Relaxed structures from a DFT study of interstitial H in amorphous In-Ga oxide (In:Ga = 2:1)

They can include metastable forms and reference structures, such as a clean host or a free molecule. Learned potentials proposed many of the starting structures, and made any amorphous part.

A periodic cell (Ga24HIn48O108, charge +1), relaxed in HSE06:
181
Lattice="13.2815 0 0 0 13.2815 0 0 0 13.2815" pbc="T T T"
O 10.003 8.486 0.088
O 3.283 0.593 0.152
O 8.332 4.976 0.176
O 12.733 9.175 0.17
Ga 7.094 12.01 0.153
In 8.639 1.503 0.265
Ga 1.767 1.662 0.267
O 5.471 3.876 0.253
In 9.997 6.358 0.257
In 0.165 11.129 0.252
O 8.836 12.703 0.343
In 3.66 11.945 0.358
In 12.019 0.807 0.52
In 4.94 1.827 0.516
In 3.41 4.843 0.611
O 6.966 7.734 0.601
In 3.323 8.617 0.567
O 4.434 6.678 0.718
O 0.108 2.371 0.816
Ga 12.784 4.132 0.796
O 2.191 10.629 0.884
O 2.911 2.883 1.229
O 5.517 12.072 1.156
O 10.469 1.865 1.348
Ga 7.021 4.31 1.283
O 12.092 6.749 1.31
In 8.499 8.781 1.573
O 11.694 12.314 1.581
O 7.626 2.601 1.723
O 7.694 10.742 1.691
O 4.704 9.259 1.938
In 11.783 8.755 1.971
In 9.565 11.823 2.167
O 9.629 6.904 2.285
O 2.091 8.088 2.284
In 5.629 7.371 2.377
O 5.105 1.424 2.546
O 12.077 4.27 2.459
O 2.586 5.107 2.477
O 13.218 10.42 2.518
O 6.66 5.474 2.652
O 10.09 9.758 2.692
In 5.799 10.801 2.799
In 2.006 10.095 2.926
O 8.816 0.173 3.243
In 7.042 1.214 3.213
In 10.761 2.816 3.157
Ga 2.748 3.291 3.166
Ga 12.396 11.907 3.32
In 11.409 5.99 3.373
Ga 2.607 6.699 3.372
O 7.263 8.242 3.403
O 2.342 1.345 3.455
O 3.599 11.447 3.597
In 4.015 0.181 3.782
In 8.284 6.311 3.759
O 9.648 4.64 3.892
O 4.352 6.907 3.981
O 11.928 7.966 3.97
O 6.198 12.649 4.01
O 12.301 1.683 4.118
O 10.754 11.738 4.164
O 1.275 3.418 4.319
O 4.241 3.707 4.292
O 0.48 12.565 4.337
Ga 0.84 1.484 4.5
O 1.376 6.518 4.727
O 5.82 10.125 4.796
O 6.938 2.458 4.868
In 10.591 9.536 4.876
O 1.901 9.739 4.955
In 9.682 0.044 5.102
O 9.967 2.194 5.053
In 5.111 5.438 5.232
Ga 7.356 8.936 5.181
Ga 0.823 4.836 5.339
O 12.279 5.223 5.253
O 9.054 7.816 5.281
Ga 5.169 2.544 5.386
In 8.524 3.691 5.48
O 7.232 5.48 5.497
In 0.3 8.186 5.471
O 8.224 10.605 5.524
O 12.657 10.064 5.572
In 3.777 10.653 5.647
Ga 0.775 11.224 5.627
Ga 6.719 11.8 5.552
O 4.479 0.906 5.697
Ga 11.838 1.875 5.945
O 0.447 1.494 6.351
O 11.133 0.288 6.533
O 2.193 11.914 6.593
O 8.151 12.87 6.553
Ga 11.483 5.699 6.827
O 3.855 6.017 6.793
O 11.955 7.537 6.846
O 6.824 8.216 6.825
O 5.086 3.651 6.863
O 9.748 5.069 6.931
O 4.146 9.155 6.945
O 10.342 10.005 6.935
O 5.365 11.713 6.872
O 1.293 4.471 7.09
In 8.306 6.722 7.09
O 11.663 3.209 7.271
O 1.465 7.907 7.289
Ga 8.92 11.1 7.311
Ga 3.272 7.649 7.367
O 8.327 2.854 7.511
In 4.707 0.235 7.73
In 1.262 0.16 7.786
In 3.261 4.302 7.894
Ga 11.019 8.712 7.989
In 5.859 9.669 8.036
O 2.96 1.287 8.143
Ga 9.985 3.454 8.121
O 13.084 11.932 8.174
In 8.329 0.755 8.37
O 6.249 1.415 8.546
In 0.12 3.335 8.492
In 6.51 3.6 8.467
O 12.242 5.557 8.547
O 7.663 10.567 8.533
In 11.488 13.231 8.517
O 7.262 5.63 8.578
O 9.66 7.588 8.557
In 0.216 7.212 8.73
O 9.721 12.169 8.71
O 10.21 1.626 8.997
O 3.941 7.489 9.122
O 13.163 1.223 9.248
O 12.385 8.969 9.231
O 2.051 3.45 9.439
O 4.76 4.53 9.415
In 5.684 6.522 9.53
O 4.871 10.421 9.642
In 0.282 10.712 9.743
O 9.924 4.14 9.84
O 4.39 13.111 9.918
O 2.171 10.002 10.005
In 2.971 1.506 10.232
O 1.39 6.472 10.23
O 6.659 8.364 10.169
O 7.888 0.058 10.301
In 8.65 7.974 10.324
In 8.434 11.365 10.334
Ga 3.398 11.487 10.29
O 1.711 12.731 10.301
O 12.635 3.843 10.54
In 11.311 5.578 10.485
O 6.811 3.266 10.618
In 2.763 8.081 10.677
O 9.663 9.729 10.701
In 6.152 1.029 10.775
In 10.978 2.415 10.794
Ga 0.386 0.529 11.179
In 1.422 4.491 11.155
Ga 5.049 4.07 11.306
Ga 5.568 9.893 11.259
O 4.531 2.234 11.431
In 8.291 4.451 11.42
O 9.392 6.311 11.351
O 6.125 5.756 11.484
O 12.041 7.211 11.505
O 12.559 10.961 11.531
O 11.883 0.805 11.686
O 1.503 2.004 11.686
In 11.332 9.224 11.815
O 3.374 4.794 11.86
O 7.01 10.902 11.903
O 4.064 10.977 11.944
O 4.654 8.4 11.979
O 9.401 2.708 12.084
O 1.94 7.985 12.533
Ga 5.771 7.065 12.708
O 6.593 0.739 12.87
H 10.542 3.832 13.019
O 11.21 4.554 12.987
O 0.788 5.072 13.127
In 0.184 7.122 13.052
O 0.62 13.153 13.139

A periodic cell (Ga24HIn48O108, charge +1), relaxed in r2SCAN:
181
Lattice="13.2815 0 0 0 13.2815 0 0 0 13.2815" pbc="T T T"
O 8.213 4.801 0.134
O 12.527 9.22 0.135
Ga 7.068 11.993 0.131
In 8.607 1.476 0.239
In 9.794 6.185 0.173
In 0.15 11.123 0.225
O 3.244 0.625 0.265
Ga 1.696 1.656 0.269
O 5.357 3.852 0.339
In 3.643 11.953 0.344
O 8.828 12.666 0.292
In 11.969 0.802 0.491
In 4.96 1.788 0.523
Ga 12.652 4.16 0.625
In 3.341 4.824 0.564
O 6.947 7.619 0.561
In 3.257 8.63 0.591
O 0.022 2.406 0.714
O 4.356 6.641 0.734
O 2.164 10.644 0.904
O 5.501 12.097 1.181
O 10.413 1.867 1.3
O 2.765 2.952 1.303
Ga 6.93 4.255 1.311
In 8.535 8.752 1.383
O 12.504 6.854 1.596
O 7.673 10.692 1.623
O 11.691 12.332 1.602
O 7.538 2.533 1.695
O 4.742 9.219 1.883
In 11.949 8.782 2.11
In 9.562 11.775 2.099
O 9.688 6.91 2.151
O 12.035 4.279 2.35
H 1.414 5.246 2.269
In 5.648 7.337 2.345
O 2.087 8.2 2.373
O 2.361 5.304 2.471
O 10.112 9.716 2.49
O 13.215 10.467 2.537
O 5.04 1.478 2.596
O 6.674 5.453 2.672
In 5.819 10.743 2.774
In 1.961 10.192 3.005
In 10.731 2.833 3.091
O 8.805 0.138 3.18
In 7.019 1.174 3.205
Ga 2.735 3.119 3.198
In 11.468 5.999 3.358
O 7.29 8.242 3.351
Ga 12.357 11.929 3.357
O 2.298 1.249 3.457
Ga 2.599 6.887 3.518
O 3.612 11.4 3.591
In 8.332 6.348 3.718
In 4.02 0.123 3.773
O 9.667 4.678 3.861
O 12.254 1.639 4.04
O 4.365 6.887 3.973
O 6.181 12.614 3.981
O 11.864 7.981 4.108
O 10.697 11.655 4.141
O 1.212 3.417 4.214
O 4.171 3.759 4.22
O 0.44 12.562 4.403
Ga 0.771 1.375 4.465
O 6.927 2.492 4.811
O 1.354 6.555 4.807
O 5.812 10.086 4.792
In 10.533 9.53 4.922
In 9.646 0.028 5.048
O 9.938 2.204 5.002
O 1.839 9.765 5.046
Ga 7.346 8.902 5.154
Ga 5.147 2.576 5.279
Ga 0.823 4.811 5.32
O 12.285 5.242 5.263
In 5.13 5.474 5.302
O 9.053 7.826 5.278
In 8.517 3.732 5.453
O 7.256 5.524 5.489
O 8.236 10.577 5.477
Ga 6.712 11.767 5.526
O 4.471 0.938 5.647
In 0.24 8.207 5.625
O 12.601 10.095 5.607
In 3.739 10.64 5.658
Ga 0.692 11.271 5.812
Ga 11.793 1.894 5.881
O 0.411 1.524 6.299
O 11.138 0.264 6.435
O 8.105 12.862 6.494
O 2.249 11.998 6.577
O 5.079 3.693 6.759
O 3.771 6.029 6.794
O 6.805 8.189 6.812
O 5.34 11.693 6.838
O 9.752 5.09 6.937
Ga 11.507 5.689 6.875
O 4.093 9.12 6.936
O 1.28 4.397 7.044
O 11.894 7.543 6.997
O 10.302 9.988 6.982
O 11.644 3.219 7.208
In 8.342 6.752 7.166
Ga 8.886 11.097 7.289
Ga 3.199 7.639 7.447
O 1.389 7.92 7.446
O 8.318 2.847 7.46
In 4.689 0.236 7.667
In 1.294 0.259 7.747
In 3.221 4.256 7.862
O 13.156 11.914 7.942
In 5.824 9.665 7.979
O 3 1.399 8.087
Ga 9.979 3.436 8.088
Ga 10.902 8.735 8.129
In 8.322 0.753 8.324
In 6.479 3.58 8.392
In 11.502 13.197 8.42
O 6.229 1.406 8.482
In 0.063 3.364 8.495
O 7.241 5.581 8.546
O 7.607 10.595 8.494
O 12.268 5.478 8.599
O 9.699 12.195 8.641
O 9.568 7.621 8.733
O 10.225 1.594 8.912
In 0.089 7.251 8.929
O 4.005 7.538 9.147
O 13.142 1.18 9.198
O 4.726 4.51 9.348
O 12.341 9.115 9.278
O 2.011 3.424 9.43
In 5.729 6.527 9.538
In 0.384 10.806 9.641
O 4.94 10.392 9.654
O 9.94 4.062 9.813
O 4.359 13.097 9.858
O 2.233 9.995 9.951
In 2.947 1.507 10.201
O 1.465 6.423 10.216
O 1.681 12.722 10.234
O 7.862 0.059 10.259
Ga 3.466 11.445 10.26
In 8.405 11.377 10.3
O 6.706 8.317 10.395
O 9.76 9.843 10.526
O 6.723 3.21 10.551
O 12.648 3.736 10.576
In 11.307 5.464 10.633
In 6.129 1.022 10.737
In 8.725 8.024 10.709
In 2.761 8.058 10.706
In 10.933 2.34 10.779
Ga 0.362 0.484 11.169
Ga 4.989 4.039 11.216
In 1.393 4.454 11.156
O 9.327 6.125 11.298
O 12.185 7.279 11.257
Ga 5.612 9.807 11.268
O 4.491 2.202 11.45
In 8.265 4.302 11.355
O 6.052 5.682 11.479
O 12.685 11.041 11.462
In 11.43 9.288 11.608
O 11.852 0.721 11.652
O 1.491 1.966 11.675
O 3.358 4.774 11.81
O 9.226 2.489 11.891
O 7.032 10.858 11.907
O 4.101 10.981 11.94
O 4.581 8.378 12.013
O 1.827 8.082 12.542
Ga 5.697 7.009 12.683
O 6.552 0.683 12.839
O 11.349 4.91 12.807
O 9.683 8.302 12.861
In 0.091 7.097 13.013
O 0.881 5.072 13.173
O 0.618 13.168 13.151

A periodic cell (Ga24HIn48O108, charge +1), relaxed in HSE06:
181
Lattice="13.2815 0 0 0 13.2815 0 0 0 13.2815" pbc="T T T"
O 8.2 4.793 0.119
O 12.53 9.228 0.143
Ga 7.063 11.989 0.124
In 8.626 1.473 0.25
In 9.775 6.177 0.166
In 0.168 11.115 0.209
O 3.248 0.639 0.285
Ga 1.701 1.677 0.27
In 3.64 11.969 0.306
O 8.806 12.675 0.317
O 5.362 3.812 0.376
In 11.976 0.802 0.501
In 4.986 1.757 0.529
Ga 12.634 4.161 0.612
In 3.403 4.8 0.581
O 6.945 7.63 0.565
In 3.274 8.611 0.594
O 0.015 2.409 0.703
O 4.376 6.634 0.727
O 2.183 10.651 0.881
O 5.489 12.075 1.157
O 10.423 1.852 1.326
O 2.745 2.964 1.324
Ga 6.942 4.237 1.315
In 8.538 8.748 1.379
O 12.507 6.879 1.605
O 7.665 10.681 1.62
O 11.664 12.344 1.611
O 7.551 2.514 1.697
O 4.742 9.207 1.896
O 9.682 6.895 2.146
In 11.949 8.799 2.108
In 9.548 11.769 2.101
H 1.437 5.254 2.227
O 12.017 4.295 2.337
In 5.66 7.33 2.341
O 2.374 5.316 2.449
O 2.11 8.205 2.368
O 10.113 9.724 2.447
O 13.232 10.474 2.52
O 5.064 1.452 2.591
O 6.699 5.456 2.653
In 5.813 10.745 2.76
In 1.983 10.193 2.967
In 10.745 2.845 3.099
O 8.794 0.103 3.21
In 7.034 1.174 3.22
Ga 2.737 3.123 3.212
In 11.468 6.013 3.346
Ga 12.345 11.922 3.332
O 7.292 8.227 3.358
O 2.315 1.261 3.499
Ga 2.607 6.884 3.508
O 3.601 11.419 3.6
In 8.335 6.348 3.72
In 4.033 0.132 3.778
O 9.673 4.688 3.878
O 4.373 6.859 3.957
O 6.181 12.614 3.974
O 12.265 1.678 4.06
O 11.859 7.999 4.101
O 1.225 3.435 4.229
O 4.186 3.756 4.22
O 10.705 11.627 4.154
O 0.423 12.565 4.371
Ga 0.775 1.395 4.478
O 6.931 2.502 4.808
O 1.36 6.563 4.797
O 5.811 10.096 4.776
In 10.556 9.523 4.947
O 9.934 2.203 4.989
O 1.852 9.761 4.998
In 9.661 0.02 5.054
Ga 7.348 8.908 5.148
Ga 5.156 2.582 5.286
Ga 0.821 4.826 5.327
O 12.29 5.27 5.263
In 5.129 5.474 5.306
O 9.05 7.834 5.279
In 8.523 3.734 5.453
O 7.251 5.521 5.478
O 8.22 10.581 5.498
Ga 6.711 11.773 5.516
O 4.493 0.941 5.649
In 0.246 8.197 5.623
O 12.626 10.08 5.636
In 3.735 10.641 5.645
Ga 0.725 11.251 5.718
Ga 11.793 1.9 5.892
O 0.406 1.507 6.304
O 11.127 0.28 6.445
O 8.113 12.866 6.493
O 2.211 11.971 6.571
O 5.065 3.697 6.764
O 3.776 6.038 6.791
O 6.803 8.21 6.806
O 5.333 11.705 6.824
O 9.748 5.101 6.948
Ga 11.502 5.691 6.879
O 4.085 9.135 6.935
O 1.278 4.397 7.049
O 11.896 7.543 6.988
O 10.303 9.986 6.986
O 11.643 3.226 7.216
In 8.331 6.765 7.161
Ga 8.885 11.095 7.293
O 1.397 7.9 7.433
O 8.317 2.864 7.462
Ga 3.211 7.646 7.453
In 4.688 0.252 7.665
In 1.259 0.23 7.751
In 3.214 4.285 7.867
In 5.823 9.705 7.939
O 13.118 11.936 8.044
O 2.967 1.345 8.096
Ga 9.977 3.445 8.094
Ga 10.912 8.728 8.126
In 8.315 0.758 8.313
In 6.476 3.595 8.385
In 11.484 13.21 8.43
O 6.227 1.42 8.47
In 0.068 3.359 8.503
O 7.2 5.606 8.514
O 7.609 10.584 8.498
O 12.259 5.497 8.607
O 9.692 12.195 8.641
O 9.548 7.648 8.721
O 10.209 1.595 8.916
In 0.102 7.243 8.91
O 13.13 1.209 9.194
O 3.989 7.518 9.162
O 4.721 4.518 9.338
O 12.35 9.084 9.28
O 2.015 3.435 9.429
In 5.725 6.534 9.557
O 4.942 10.344 9.645
In 0.37 10.796 9.672
O 9.957 4.054 9.823
O 4.364 13.079 9.828
O 2.226 10.007 9.961
O 7.837 0.044 10.224
In 2.936 1.488 10.192
O 1.452 6.447 10.23
Ga 3.488 11.434 10.239
In 8.408 11.375 10.289
O 1.676 12.74 10.264
O 6.731 3.229 10.535
O 6.713 8.273 10.486
O 12.652 3.746 10.572
O 9.748 9.841 10.572
In 6.135 1.029 10.721
In 11.314 5.462 10.653
In 8.737 8.014 10.708
In 2.755 8.075 10.713
In 10.941 2.337 10.773
Ga 0.366 0.499 11.181
Ga 4.971 4.032 11.184
In 1.393 4.47 11.153
O 9.317 6.111 11.285
O 12.161 7.273 11.304
Ga 5.622 9.804 11.267
O 4.499 2.19 11.4
In 8.287 4.273 11.36
O 6 5.676 11.483
O 12.675 11.01 11.478
In 11.416 9.273 11.638
O 11.864 0.74 11.664
O 1.503 1.962 11.678
O 3.342 4.718 11.838
O 9.241 2.469 11.897
O 7.034 10.87 11.892
O 4.124 11.005 11.917
O 4.571 8.395 12.024
O 1.838 8.075 12.554
Ga 5.71 7.031 12.669
O 6.55 0.683 12.822
O 11.307 4.886 12.811
O 9.675 8.277 12.868
In 0.098 7.107 13.025
O 0.834 5.082 13.145
O 0.61 13.161 13.167

A periodic cell (Ga24HIn48O108, charge +1), relaxed in r2SCAN:
181
Lattice="13.2815 0 0 0 13.2815 0 0 0 13.2815" pbc="T T T"
O 12.286 9.394 0.033
O 3.259 0.563 0.143
O 8.261 4.888 0.222
In 0.153 11.148 0.226
Ga 7.091 11.984 0.18
In 8.606 1.478 0.292
Ga 1.73 1.636 0.26
O 5.413 3.863 0.291
In 9.983 6.119 0.333
O 8.84 12.657 0.347
In 3.659 11.914 0.366
In 12.002 0.819 0.519
In 4.899 1.813 0.52
In 3.275 4.838 0.598
In 3.226 8.601 0.556
Ga 12.707 4.162 0.655
O 4.317 6.671 0.731
O 6.833 7.727 0.677
O 0.069 2.415 0.767
O 2.157 10.618 0.889
O 2.863 2.861 1.226
O 5.515 12.057 1.189
O 10.43 1.836 1.334
Ga 6.94 4.268 1.335
O 12.094 6.9 1.27
In 8.431 8.704 1.649
O 11.733 12.319 1.607
O 7.677 10.691 1.74
O 7.626 2.589 1.783
O 4.551 9.255 2.023
In 11.995 8.812 2.081
In 9.584 11.771 2.144
O 11.922 4.346 2.308
O 9.594 6.861 2.287
O 1.969 8.065 2.285
In 5.533 7.349 2.409
O 2.545 5.102 2.507
O 0.002 10.44 2.527
O 5.082 1.437 2.564
O 10.135 9.688 2.567
O 6.583 5.445 2.707
In 5.774 10.77 2.823
In 2.074 10.074 2.974
In 10.7 2.837 3.111
O 8.817 0.134 3.223
In 7.03 1.18 3.23
Ga 2.717 3.285 3.161
O 2.305 1.334 3.428
In 11.38 5.999 3.419
Ga 2.545 6.694 3.391
O 7.212 8.197 3.445
Ga 12.416 11.915 3.353
O 3.618 11.444 3.602
In 3.987 0.182 3.784
In 8.238 6.273 3.792
O 9.63 4.641 3.926
O 4.281 6.928 4.031
O 11.94 7.948 4.034
O 6.191 12.63 4.026
O 12.256 1.688 4.055
O 10.744 11.669 4.141
O 1.208 3.424 4.266
O 4.193 3.704 4.306
O 0.45 12.593 4.421
Ga 0.791 1.486 4.451
O 1.354 6.522 4.78
O 5.825 10.103 4.833
O 6.93 2.441 4.886
In 10.57 9.521 4.878
O 9.943 2.19 5.04
O 1.891 9.763 5.023
In 9.683 0.021 5.076
Ga 7.359 8.91 5.209
Ga 0.813 4.819 5.345
O 12.259 5.199 5.264
In 5.089 5.442 5.262
O 9.069 7.818 5.297
Ga 5.155 2.546 5.375
In 8.506 3.689 5.517
O 12.646 10.065 5.549
O 8.254 10.578 5.514
O 7.223 5.488 5.551
In 0.331 8.206 5.564
Ga 6.749 11.784 5.553
O 4.471 0.902 5.694
In 3.774 10.664 5.667
Ga 0.712 11.288 5.791
Ga 11.795 1.918 5.895
O 0.426 1.587 6.305
O 11.16 0.286 6.472
O 2.29 11.99 6.568
O 8.172 12.844 6.564
O 5.1 3.668 6.847
O 3.822 6.024 6.824
Ga 11.513 5.656 6.88
O 11.973 7.514 6.932
O 6.831 8.191 6.858
O 10.374 10.014 6.938
O 5.416 11.696 6.898
O 9.753 5.091 6.975
O 4.136 9.166 6.974
O 1.287 4.461 7.088
O 11.648 3.235 7.241
In 8.353 6.744 7.184
Ga 8.95 11.096 7.326
Ga 3.277 7.654 7.431
O 1.461 7.942 7.416
O 8.34 2.852 7.524
In 4.76 0.24 7.717
In 1.356 0.306 7.678
O 13.214 11.944 7.822
In 3.261 4.275 7.906
Ga 11.004 8.717 8.008
In 5.883 9.701 7.994
O 3.06 1.391 8.115
Ga 9.995 3.444 8.15
In 8.37 0.754 8.381
In 11.55 13.216 8.448
O 6.286 1.417 8.544
In 0.097 3.338 8.49
In 6.509 3.602 8.47
O 12.262 5.503 8.608
O 7.304 5.611 8.631
O 7.729 10.511 8.557
O 9.663 7.657 8.698
O 9.789 12.154 8.714
In 0.175 7.203 8.849
O 10.26 1.61 8.974
O 13.193 1.143 9.191
O 4.045 7.546 9.153
O 12.46 9.159 9.161
O 2.047 3.407 9.43
O 4.763 4.538 9.421
In 0.61 10.894 9.467
In 5.753 6.53 9.595
O 5.076 10.414 9.7
O 9.934 4.096 9.868
O 2.378 10.012 9.881
O 4.443 13.103 9.896
In 2.982 1.479 10.231
O 1.477 6.429 10.244
O 1.768 12.754 10.219
O 7.906 0.035 10.3
Ga 3.595 11.451 10.283
In 8.464 11.357 10.361
O 12.679 3.734 10.539
O 6.767 8.296 10.474
O 6.774 3.241 10.621
In 11.34 5.475 10.634
In 8.793 7.999 10.627
In 2.788 8.068 10.692
In 6.195 1.048 10.796
O 9.802 9.812 10.766
In 10.939 2.38 10.858
Ga 0.382 0.446 11.167
In 1.427 4.415 11.159
O 12.187 7.329 11.205
In 11.759 9.428 11.236
Ga 5.036 4.051 11.315
Ga 5.678 9.782 11.319
O 12.921 11.162 11.308
In 8.296 4.372 11.449
O 9.42 6.198 11.411
O 4.52 2.209 11.461
O 6.112 5.702 11.539
O 11.877 0.741 11.673
O 1.489 1.964 11.671
O 3.373 4.791 11.84
O 9.222 2.519 11.954
O 4.581 8.357 12.009
O 7.084 10.848 11.962
O 4.153 10.937 11.969
O 1.736 8.231 12.479
Ga 5.707 7.013 12.739
O 11.383 4.783 12.757
O 6.574 0.701 12.899
In 0.098 7.095 12.936
O 9.557 8.269 13.134
O 0.885 5.105 13.151
H 10.371 8.792 13.219
O 0.627 13.173 13.158

A periodic cell (Ga24HIn48O108, charge +1), relaxed in HSE06:
181
Lattice="13.2815 0 0 0 13.2815 0 0 0 13.2815" pbc="T T T"
O 12.278 9.401 0.051
O 3.256 0.566 0.165
O 8.251 4.867 0.203
In 0.158 11.147 0.216
Ga 7.089 11.983 0.168
In 8.615 1.48 0.298
Ga 1.728 1.648 0.269
O 5.406 3.828 0.305
In 9.952 6.111 0.329
In 3.664 11.917 0.321
O 8.819 12.672 0.377
In 11.999 0.828 0.535
In 4.911 1.787 0.524
In 3.324 4.815 0.606
In 3.246 8.578 0.561
Ga 12.701 4.173 0.657
O 4.341 6.66 0.727
O 6.846 7.726 0.672
O 0.058 2.423 0.765
O 2.171 10.626 0.864
O 2.858 2.859 1.244
O 5.509 12.034 1.163
Ga 6.939 4.249 1.329
O 12.14 6.918 1.316
O 10.428 1.832 1.363
In 8.436 8.704 1.649
O 11.703 12.33 1.611
O 7.676 10.682 1.741
O 7.61 2.565 1.771
O 4.571 9.247 2.011
In 11.992 8.829 2.087
In 9.568 11.768 2.155
O 11.929 4.356 2.318
O 9.603 6.845 2.282
O 2.007 8.075 2.287
In 5.551 7.343 2.4
O 2.565 5.109 2.495
O 0.011 10.449 2.51
O 5.095 1.407 2.558
O 10.132 9.691 2.571
O 6.612 5.449 2.679
In 5.77 10.774 2.81
In 2.088 10.082 2.938
In 10.719 2.854 3.121
In 7.033 1.176 3.24
Ga 2.727 3.301 3.17
O 8.798 0.105 3.253
Ga 12.405 11.918 3.328
In 11.392 6.016 3.407
Ga 2.56 6.696 3.386
O 7.223 8.185 3.436
O 2.321 1.356 3.468
O 3.612 11.455 3.607
In 3.989 0.188 3.787
In 8.246 6.268 3.785
O 9.636 4.645 3.935
O 4.302 6.905 4.014
O 11.934 7.965 4.04
O 6.185 12.627 4.02
O 12.269 1.728 4.073
O 10.75 11.661 4.148
O 1.228 3.452 4.283
O 4.214 3.714 4.302
O 0.443 12.589 4.382
Ga 0.799 1.528 4.463
O 1.36 6.535 4.77
O 5.822 10.105 4.816
O 6.93 2.448 4.878
In 10.588 9.518 4.883
O 9.942 2.19 5.03
O 1.903 9.76 4.977
In 9.695 0.022 5.08
Ga 7.365 8.911 5.193
O 12.263 5.234 5.271
In 5.089 5.446 5.272
O 9.064 7.819 5.29
Ga 5.159 2.555 5.377
Ga 0.81 4.842 5.356
In 8.508 3.688 5.509
O 7.219 5.481 5.532
O 8.237 10.58 5.527
Ga 6.746 11.783 5.54
In 0.335 8.202 5.567
O 12.67 10.059 5.572
O 4.485 0.909 5.688
In 3.771 10.66 5.655
Ga 0.752 11.265 5.695
Ga 11.796 1.925 5.906
O 0.423 1.578 6.304
O 11.153 0.302 6.479
O 2.251 11.966 6.563
O 8.181 12.846 6.561
O 3.823 6.031 6.823
O 6.829 8.199 6.838
O 5.078 3.666 6.853
Ga 11.508 5.667 6.89
O 11.982 7.521 6.938
O 10.371 10.006 6.929
O 5.407 11.706 6.883
O 9.749 5.104 6.98
O 4.129 9.179 6.976
O 1.281 4.466 7.096
O 11.641 3.245 7.248
In 8.342 6.75 7.169
Ga 8.953 11.095 7.321
Ga 3.285 7.66 7.441
O 1.469 7.925 7.405
O 8.329 2.868 7.519
In 1.308 0.285 7.683
In 4.744 0.253 7.706
In 3.249 4.301 7.913
In 5.896 9.725 7.944
O 13.177 11.973 7.935
Ga 11.015 8.724 8.011
O 3.019 1.338 8.122
Ga 9.985 3.456 8.148
In 8.35 0.757 8.364
O 6.271 1.423 8.532
In 0.091 3.348 8.502
In 6.498 3.612 8.46
O 7.735 10.497 8.547
In 11.528 13.233 8.454
O 12.252 5.526 8.622
O 7.265 5.629 8.596
O 9.647 7.675 8.671
O 9.784 12.149 8.713
In 0.182 7.207 8.838
O 10.225 1.611 8.97
O 13.151 1.206 9.179
O 4.032 7.527 9.167
O 12.459 9.136 9.187
O 2.044 3.417 9.428
O 4.757 4.541 9.414
In 0.61 10.928 9.536
In 5.746 6.527 9.613
O 5.116 10.338 9.692
O 9.945 4.093 9.871
O 2.384 10.037 9.895
O 4.425 13.065 9.858
In 2.96 1.455 10.222
O 1.469 6.452 10.245
O 7.87 0.009 10.258
In 8.468 11.346 10.34
Ga 3.671 11.398 10.252
O 1.703 12.808 10.251
O 12.674 3.749 10.548
O 6.777 3.248 10.604
In 8.807 7.981 10.598
O 6.784 8.241 10.552
In 11.347 5.473 10.658
In 2.785 8.079 10.7
In 6.196 1.051 10.779
In 10.934 2.378 10.836
O 9.795 9.793 10.772
Ga 0.368 0.508 11.182
In 1.427 4.429 11.158
Ga 5.018 4.036 11.289
O 12.168 7.319 11.26
In 11.744 9.404 11.257
Ga 5.716 9.753 11.329
O 12.91 11.116 11.348
O 4.52 2.187 11.411
In 8.306 4.348 11.445
O 9.407 6.187 11.398
O 6.077 5.684 11.542
O 11.872 0.77 11.689
O 1.499 1.987 11.685
O 3.363 4.75 11.858
O 4.207 10.945 11.95
O 9.233 2.506 11.957
O 4.58 8.357 12.017
O 7.107 10.849 11.95
O 1.754 8.209 12.495
Ga 5.725 7.017 12.729
O 11.361 4.8 12.782
O 6.568 0.7 12.876
In 0.103 7.099 12.961
O 0.86 5.111 13.133
O 9.584 8.249 13.162
O 0.606 13.183 13.18
H 10.408 8.745 13.256
